Relaxed structures from a DFT study of N2 adsorbed on Si0.5Ge0.5(100)-(2×1), with one H on each dimer atom

They can include metastable forms and reference structures, such as a clean host or a free molecule. Learned potentials proposed many of the starting structures, and made any amorphous part.

A slab (Ge28H24N2Si28), relaxed in r2SCAN+rVV10 with the first 32 atoms held:
82
Lattice="11.0667 0 0 0 11.0667 0 0 0 28" pbc="T T F"
H 3.598 0.842 5.015
H 9.121 0.841 5.006
H 4.704 1.916 5.021
H 10.257 1.954 5.036
H 0.807 3.582 5.037
H 6.372 3.599 5.017
H 1.93 4.685 5.029
H 7.483 4.721 5.046
H 9.133 6.326 5.044
H 3.584 6.371 5
H 4.724 7.489 5.036
H 10.237 7.505 5.044
H 0.831 9.102 5.049
H 6.342 9.119 5.042
H 1.928 10.234 5.017
H 7.467 10.225 5.018
Ge 2.767 0 5.959
Ge 8.3 0 5.959
Si 0 2.767 5.959
Ge 5.533 2.767 5.959
Ge 2.767 5.533 5.959
Si 8.3 5.533 5.959
Si 0 8.3 5.959
Si 5.533 8.3 5.959
Si 1.383 1.383 7.343
Ge 6.917 1.383 7.343
Si 4.15 4.15 7.343
Ge 9.683 4.15 7.343
Si 1.383 6.917 7.343
Si 6.917 6.917 7.343
Ge 4.15 9.683 7.343
Ge 9.683 9.683 7.343
Si 2.724 2.807 8.675
Si 0.051 5.513 8.703
Ge 5.533 5.534 8.721
Ge 2.754 8.277 8.742
Si 8.258 8.303 8.688
Si 5.55 11.047 8.714
Ge 11.064 0.045 8.76
Ge 8.332 2.74 8.787
Ge 4.118 1.385 9.984
Ge 9.666 6.9 9.986
Si 1.369 4.129 10.137
Si 6.933 4.163 10.059
Si 1.395 9.7 10.055
Si 9.716 1.399 10.229
Ge 4.161 6.918 10.223
Ge 6.905 9.666 10.169
Ge 5.534 2.776 11.365
Si 8.28 5.543 11.354
Ge 11.054 8.323 11.364
Si 2.768 11.056 11.353
Si 0.038 2.765 11.578
Ge 2.729 5.492 11.622
Si 5.536 8.304 11.64
Ge 8.34 11.059 11.633
Si 1.459 1.288 12.818
Ge 9.633 4.239 12.848
Si 6.99 6.837 12.841
Si 4.08 9.775 12.835
Ge 6.829 1.437 12.929
Ge 1.286 6.987 12.934
Si 9.78 9.609 12.909
Ge 4.228 4.075 12.952
Si 4.996 0.454 14.107
Ge 3.26 2.172 14.143
Si 6.073 5.073 14.111
Si 10.517 6.053 14.132
Ge 8.795 7.785 14.117
Ge 2.262 8.883 14.123
Si 0.507 10.595 14.068
Ge 7.781 3.321 14.155
H 5.346 0.04 15.498
H 5.745 5.487 15.507
H 10.839 5.654 15.533
H 8.369 8.154 15.546
H 0.163 11.008 15.461
H 2.831 2.498 15.582
H 8.19 2.98 15.598
H 2.662 8.56 15.571
N 2.76 5.533 16.004
N 2.767 5.542 17.097

A slab (Ge28H24N2Si28), relaxed in r2SCAN+rVV10 with the first 32 atoms held:
82
Lattice="11.0667 0 0 0 11.0667 0 0 0 28" pbc="T T F"
H 3.598 0.842 5.015
H 9.121 0.841 5.006
H 4.704 1.916 5.021
H 10.257 1.954 5.036
H 0.807 3.582 5.037
H 6.372 3.599 5.017
H 1.93 4.685 5.029
H 7.483 4.721 5.046
H 9.133 6.326 5.044
H 3.584 6.371 5
H 4.724 7.489 5.036
H 10.237 7.505 5.044
H 0.831 9.102 5.049
H 6.342 9.119 5.042
H 1.928 10.234 5.017
H 7.467 10.225 5.018
Ge 2.767 0 5.959
Ge 8.3 0 5.959
Si 0 2.767 5.959
Ge 5.533 2.767 5.959
Ge 2.767 5.533 5.959
Si 8.3 5.533 5.959
Si 0 8.3 5.959
Si 5.533 8.3 5.959
Si 1.383 1.383 7.343
Ge 6.917 1.383 7.343
Si 4.15 4.15 7.343
Ge 9.683 4.15 7.343
Si 1.383 6.917 7.343
Si 6.917 6.917 7.343
Ge 4.15 9.683 7.343
Ge 9.683 9.683 7.343
Si 2.725 2.807 8.675
Si 0.051 5.512 8.703
Ge 5.533 5.534 8.721
Ge 2.754 8.277 8.742
Si 8.258 8.303 8.688
Si 5.55 11.047 8.714
Ge 11.064 0.045 8.76
Ge 8.332 2.74 8.787
Ge 4.119 1.385 9.984
Ge 9.666 6.9 9.986
Si 1.369 4.129 10.136
Si 6.933 4.163 10.059
Si 1.395 9.701 10.055
Si 9.716 1.399 10.229
Ge 4.161 6.918 10.222
Ge 6.906 9.666 10.169
Ge 5.535 2.776 11.365
Si 8.28 5.543 11.354
Ge 11.055 8.323 11.363
Si 2.769 11.056 11.353
Si 0.038 2.765 11.579
Ge 2.73 5.492 11.622
Si 5.536 8.304 11.64
Ge 8.341 11.059 11.633
Si 1.46 1.287 12.819
Ge 9.633 4.239 12.848
Si 6.99 6.838 12.841
Si 4.081 9.775 12.835
Ge 6.83 1.437 12.929
Ge 1.286 6.987 12.933
Si 9.781 9.609 12.909
Ge 4.228 4.075 12.953
Si 4.997 0.453 14.107
Ge 3.261 2.172 14.143
Si 6.074 5.073 14.111
Si 10.518 6.053 14.133
Ge 8.796 7.785 14.117
Ge 2.263 8.883 14.122
Si 0.507 10.595 14.068
Ge 7.782 3.32 14.155
H 5.348 0.039 15.498
H 5.747 5.487 15.507
H 10.841 5.654 15.533
H 8.37 8.155 15.546
H 0.164 11.007 15.461
H 2.832 2.498 15.582
H 8.19 2.98 15.598
H 2.663 8.559 15.57
N 2.765 5.531 15.993
N 2.81 5.534 17.085

A slab (Ge28H24N2Si28), relaxed in r2SCAN+rVV10 with the first 32 atoms held:
82
Lattice="11.0667 0 0 0 11.0667 0 0 0 28" pbc="T T F"
H 3.598 0.842 5.015
H 9.121 0.841 5.006
H 4.704 1.916 5.021
H 10.257 1.954 5.036
H 0.807 3.582 5.037
H 6.372 3.599 5.017
H 1.93 4.685 5.029
H 7.483 4.721 5.046
H 9.133 6.326 5.044
H 3.584 6.371 5
H 4.724 7.489 5.036
H 10.237 7.505 5.044
H 0.831 9.102 5.049
H 6.342 9.119 5.042
H 1.928 10.234 5.017
H 7.467 10.225 5.018
Ge 2.767 0 5.959
Ge 8.3 0 5.959
Si 0 2.767 5.959
Ge 5.533 2.767 5.959
Ge 2.767 5.533 5.959
Si 8.3 5.533 5.959
Si 0 8.3 5.959
Si 5.533 8.3 5.959
Si 1.383 1.383 7.343
Ge 6.917 1.383 7.343
Si 4.15 4.15 7.343
Ge 9.683 4.15 7.343
Si 1.383 6.917 7.343
Si 6.917 6.917 7.343
Ge 4.15 9.683 7.343
Ge 9.683 9.683 7.343
Si 2.725 2.806 8.674
Si 0.049 5.513 8.703
Ge 5.534 5.535 8.721
Ge 2.755 8.278 8.742
Si 8.257 8.303 8.689
Si 5.55 11.045 8.715
Ge 11.065 0.045 8.76
Ge 8.332 2.741 8.787
Ge 4.117 1.381 9.985
Ge 9.663 6.899 9.986
Si 1.368 4.128 10.133
Si 6.934 4.165 10.059
Si 1.398 9.702 10.055
Si 9.714 1.397 10.228
Ge 4.166 6.923 10.223
Ge 6.903 9.663 10.172
Ge 5.536 2.775 11.358
Si 8.278 5.545 11.361
Ge 11.053 8.325 11.357
Si 2.771 11.054 11.36
Si 0.036 2.764 11.576
Ge 2.732 5.494 11.61
Ge 8.338 11.056 11.632
Si 5.537 8.306 11.652
Si 1.456 1.289 12.818
Ge 9.634 4.236 12.848
Ge 6.827 1.437 12.926
Ge 4.227 4.077 12.939
Si 6.99 6.838 12.858
Ge 1.287 6.987 12.919
Si 9.78 9.606 12.906
Si 4.081 9.776 12.851
Si 4.99 0.47 14.111
Ge 3.253 2.186 14.139
Si 6.068 5.064 14.112
Si 10.531 6.046 14.128
Ge 8.81 7.779 14.121
Ge 2.253 8.879 14.123
Si 0.503 10.595 14.066
Ge 7.781 3.316 14.153
H 5.344 0.086 15.508
H 5.722 5.447 15.511
H 10.874 5.651 15.525
H 0.157 11.005 15.459
H 2.829 2.53 15.575
H 8.186 2.973 15.597
H 8.415 8.152 15.557
H 2.622 8.536 15.574
N 5.52 8.3 16.064
N 5.522 8.308 17.157

A slab (Ge28H24N2Si28), relaxed in r2SCAN+rVV10 with the first 32 atoms held:
82
Lattice="11.0667 0 0 0 11.0667 0 0 0 28" pbc="T T F"
H 3.598 0.842 5.015
H 9.121 0.841 5.006
H 4.704 1.916 5.021
H 10.257 1.954 5.036
H 0.807 3.582 5.037
H 6.372 3.599 5.017
H 1.93 4.685 5.029
H 7.483 4.721 5.046
H 9.133 6.326 5.044
H 3.584 6.371 5
H 4.724 7.489 5.036
H 10.237 7.505 5.044
H 0.831 9.102 5.049
H 6.342 9.119 5.042
H 1.928 10.234 5.017
H 7.467 10.225 5.018
Ge 2.767 0 5.959
Ge 8.3 0 5.959
Si 0 2.767 5.959
Ge 5.533 2.767 5.959
Ge 2.767 5.533 5.959
Si 8.3 5.533 5.959
Si 0 8.3 5.959
Si 5.533 8.3 5.959
Si 1.383 1.383 7.343
Ge 6.917 1.383 7.343
Si 4.15 4.15 7.343
Ge 9.683 4.15 7.343
Si 1.383 6.917 7.343
Si 6.917 6.917 7.343
Ge 4.15 9.683 7.343
Ge 9.683 9.683 7.343
Si 2.724 2.807 8.675
Si 0.051 5.513 8.703
Ge 5.532 5.534 8.721
Ge 2.753 8.277 8.742
Si 8.258 8.303 8.688
Si 5.549 11.047 8.714
Ge 11.064 0.045 8.76
Ge 8.332 2.74 8.787
Ge 4.118 1.385 9.984
Ge 9.666 6.9 9.986
Si 1.369 4.129 10.136
Si 6.932 4.163 10.059
Si 1.395 9.7 10.055
Si 9.715 1.399 10.229
Ge 4.16 6.918 10.222
Ge 6.905 9.666 10.169
Ge 5.534 2.776 11.365
Si 8.279 5.544 11.354
Ge 11.054 8.323 11.363
Si 2.768 11.056 11.353
Si 0.037 2.765 11.579
Ge 2.729 5.492 11.622
Si 5.535 8.304 11.639
Ge 8.34 11.059 11.633
Si 1.459 1.287 12.819
Ge 9.631 4.239 12.848
Si 6.989 6.838 12.841
Si 4.08 9.775 12.835
Ge 6.829 1.437 12.929
Ge 1.285 6.987 12.934
Si 9.78 9.609 12.909
Ge 4.226 4.075 12.952
Si 4.996 0.453 14.107
Ge 3.26 2.172 14.143
Si 6.071 5.074 14.111
Si 10.515 6.054 14.132
Ge 8.794 7.786 14.117
Ge 2.262 8.882 14.122
Si 0.507 10.595 14.068
Ge 7.78 3.321 14.156
H 5.347 0.039 15.497
H 5.741 5.487 15.507
H 10.835 5.655 15.533
H 8.368 8.155 15.546
H 0.163 11.007 15.461
H 2.832 2.497 15.582
H 8.188 2.981 15.599
H 2.663 8.558 15.57
N 2.736 5.518 15.995
N 2.736 5.523 17.088
